Relaxed structures from a DFT study of a free-standing (101) film of 8 cation layers cut from polar orthorhombic (Pca21) ZrO2; polar axis c, with 2 × (F⁻ added on the positive face and O replaced by F on the negative face) per 37 Å² cell

They can include metastable forms, forms that only their symmetry keeps from distorting, and reference structures, such as a clean host or a free molecule. Many lattices were held, and may come from another functional. Learned potentials proposed many of the starting structures, and made any amorphous part.

A film (4 F, 30 O and 16 Zr atoms), relaxed in r2SCAN+rVV10:
50
Lattice="5.0622 0 0 0 7.3253 0 0 0 29.8" pbc="T T F"
F 0.978 3.979 7.023
F 4.668 1.189 8.889
Zr 1.323 3.922 8.915
O 2.226 2.095 8.994
O 2.249 5.784 8.96
Zr 1.382 0.248 9.37
O 4.555 4.015 9.68
Zr 3.661 2.252 10.709
O 2.795 0.28 10.815
O 0.312 6.655 10.77
O 2.29 3.882 10.874
Zr 3.611 5.596 10.921
O 0.474 1.943 11.391
O 4.546 4.542 12.402
Zr 1.311 0.39 12.635
O 2.821 2.003 12.628
O 2.281 5.742 12.597
Zr 1.33 3.737 12.82
O 4.562 7.305 13.356
O 0.567 2.297 14.049
Zr 3.733 5.649 14.295
O 2.805 3.707 14.445
O 2.276 0.059 14.52
Zr 3.756 1.729 14.596
O 0.56 5.033 14.733
O 4.615 0.451 16.029
Zr 1.449 3.793 16.156
O 2.355 1.806 16.32
O 2.913 5.464 16.259
O 4.633 3.113 16.535
Zr 1.447 7.193 16.469
O 0.612 5.521 17.43
Zr 3.886 1.793 17.879
O 2.406 3.535 18.119
Zr 3.846 5.166 18.159
O 2.894 7.102 18.193
O 0.631 0.962 18.348
O 4.781 3.526 19.205
Zr 1.538 7.201 19.84
O 2.924 1.664 19.88
Zr 1.504 3.302 20.022
O 2.443 5.195 20.017
O 4.814 6.185 20.039
O 0.594 1.575 21.014
Zr 3.82 5.381 21.562
Zr 3.824 1.473 21.677
O 2.592 7.121 21.672
F 0.593 4.347 21.785
O 3.155 3.361 21.93
F 4.708 6.916 22.777

A film (4 F, 30 O and 16 Zr atoms), relaxed in r2SCAN+rVV10:
50
Lattice="5.0622 0 0 0 7.3253 0 0 0 30.7" pbc="T T F"
F 0.914 3.969 6.992
F 4.599 1.171 8.856
Zr 1.252 3.901 8.885
O 2.18 5.764 8.929
O 2.154 2.075 8.962
Zr 1.311 0.228 9.337
O 4.48 3.992 9.639
Zr 3.592 2.236 10.677
O 0.241 6.636 10.738
O 2.727 0.262 10.779
O 2.217 3.863 10.843
Zr 3.538 5.575 10.875
O 0.401 1.921 11.367
O 4.479 4.519 12.35
Zr 1.251 0.371 12.603
O 2.749 1.981 12.592
O 2.223 5.729 12.561
Zr 1.259 3.72 12.8
O 4.509 7.292 13.343
O 0.502 2.29 14.039
Zr 3.679 5.614 14.244
O 2.765 3.685 14.407
O 2.225 0.051 14.492
Zr 3.69 1.706 14.557
O 0.507 4.987 14.662
O 4.601 0.532 16.036
Zr 1.418 3.812 16.141
O 2.883 5.468 16.205
O 2.343 1.834 16.29
Zr 1.429 7.23 16.454
O 4.606 3.229 16.658
O 0.599 5.553 17.354
Zr 3.849 1.799 17.898
O 2.359 3.537 18.105
Zr 3.857 5.149 18.094
O 2.884 7.116 18.136
O 0.629 1.001 18.349
O 4.706 3.598 19.329
Zr 1.57 7.268 19.824
O 2.891 1.656 19.855
O 2.38 5.256 19.918
Zr 1.515 3.282 20.02
O 4.866 6.208 19.958
O 0.627 1.527 21.061
Zr 3.796 5.291 21.36
O 2.952 3.445 21.734
Zr 3.854 1.619 21.812
F 0.508 4.348 21.84
O 2.926 7.079 21.766
F 4.172 1.551 23.708
